Relaxed structures: P42/mnm RuO2(100) on Cmcm NiB(010)

2 cells of RuO2(100) on 3 of NiB(010), with [001] along [001]; the film is strained by −2.4% and −4.9% in the plane and +4.8% along its normal. The learned potential PET-MAD placed the film on the substrate, for up to three pairs of terminations. DFT then relaxed up to 6 Å on each side of the interface, with the rest of the substrate held and the rest of the film rigid, and the same atoms of each slab alone.

The interface (18 B, 18 Ni, 24 O and 12 Ru atoms), relaxed in r2SCAN+rVV10:
72
Lattice="0 2.959 0 -8.7238 0 0 0 0 38.4" pbc="T T F"
Ni -8.722 0.741 7.123
Ni -5.814 0.741 7.123
Ni -2.906 0.741 7.123
B -7.269 2.22 7.534
B -4.362 2.22 7.534
B -1.454 2.22 7.534
B -7.269 0.741 8.562
B -4.361 0.741 8.562
B -1.453 0.741 8.562
Ni -5.817 2.22 9.171
Ni -2.91 2.22 9.171
Ni -0.002 2.22 9.171
Ni -7.272 0.74 10.659
Ni -4.364 0.74 10.659
Ni -1.456 0.74 10.659
B -5.816 2.219 11.221
B -2.908 2.219 11.221
B 0 2.219 11.221
B -5.847 0.74 12.237
B -2.901 0.74 12.204
B -8.701 0.74 12.253
Ni -7.277 2.22 12.81
Ni -4.404 2.22 12.774
Ni -1.396 2.22 12.79
Ni -2.89 0.741 14.213
Ni -5.918 0.741 14.324
Ni -8.611 0.741 14.381
B -4.402 2.22 14.808
B -1.471 2.22 14.814
B -7.249 2.221 15.16
B -4.365 0.741 15.671
B -1.518 0.741 15.848
B -7.14 0.741 16.213
Ni -2.914 2.22 16.345
Ni -0.262 2.22 16.402
Ni -5.611 2.221 16.555
O -3.97 2.222 17.914
O -8.384 2.222 18.134
Ru -7.143 0.743 18.465
Ru -2.858 0.743 18.675
O -6.178 2.223 19.398
O -1.862 2.222 19.476
O -8.31 0.743 20.171
O -4.037 0.743 20.158
Ru -5.03 2.223 20.943
Ru -0.585 2.223 20.928
O -5.945 0.744 21.827
O -1.534 0.744 21.838
O -8.087 2.223 22.42
O -3.752 2.223 22.395
Ru -7.192 0.743 23.308
Ru -2.821 0.743 23.279
O -6.3 2.223 24.223
O -1.938 2.223 24.223
O -8.483 0.748 24.697
O -4.121 0.748 24.697
Ru -4.983 2.218 25.634
Ru -0.621 2.218 25.634
O -5.877 0.738 26.528
O -1.515 0.738 26.528
O -8.058 2.22 27.084
O -3.696 2.22 27.084
Ru -7.148 0.741 27.984
Ru -2.786 0.741 27.984
O -6.224 2.221 28.87
O -1.862 2.221 28.87
O -8.387 0.74 29.477
O -4.026 0.74 29.477
Ru -5.038 2.218 30.325
Ru -0.677 2.218 30.325
O -5.634 0.737 31.316
O -1.272 0.737 31.316

The strained slab of P42/mnm RuO2(100) alone (24 O and 12 Ru atoms), relaxed in r2SCAN+rVV10:
36
Lattice="0 2.959 0 -8.7238 0 0 0 0 26.88" pbc="T T F"
O -7.796 2.229 6.563
O -3.434 2.228 6.563
Ru -7.262 0.749 7.578
Ru -2.9 0.749 7.578
O -6.231 2.229 8.408
O -1.869 2.229 8.408
O -8.435 0.749 9.034
O -4.073 0.749 9.034
Ru -5.013 2.229 9.922
Ru -0.652 2.229 9.922
O -5.95 0.749 10.802
O -1.588 0.749 10.802
O -8.13 2.229 11.378
O -3.768 2.229 11.378
Ru -7.224 0.75 12.274
Ru -2.862 0.75 12.274
O -6.331 2.228 13.199
O -1.969 2.228 13.199
O -8.515 0.754 13.674
O -4.153 0.754 13.674
Ru -5.014 2.224 14.61
Ru -0.653 2.224 14.61
O -5.909 0.744 15.504
O -1.547 0.744 15.504
O -8.09 2.226 16.06
O -3.728 2.226 16.06
Ru -7.18 0.747 16.96
Ru -2.818 0.747 16.96
O -6.256 2.227 17.846
O -1.894 2.227 17.846
O -8.419 0.746 18.453
O -4.057 0.746 18.453
Ru -5.07 2.224 19.301
Ru -0.708 2.224 19.301
O -5.666 0.743 20.292
O -1.304 0.743 20.292
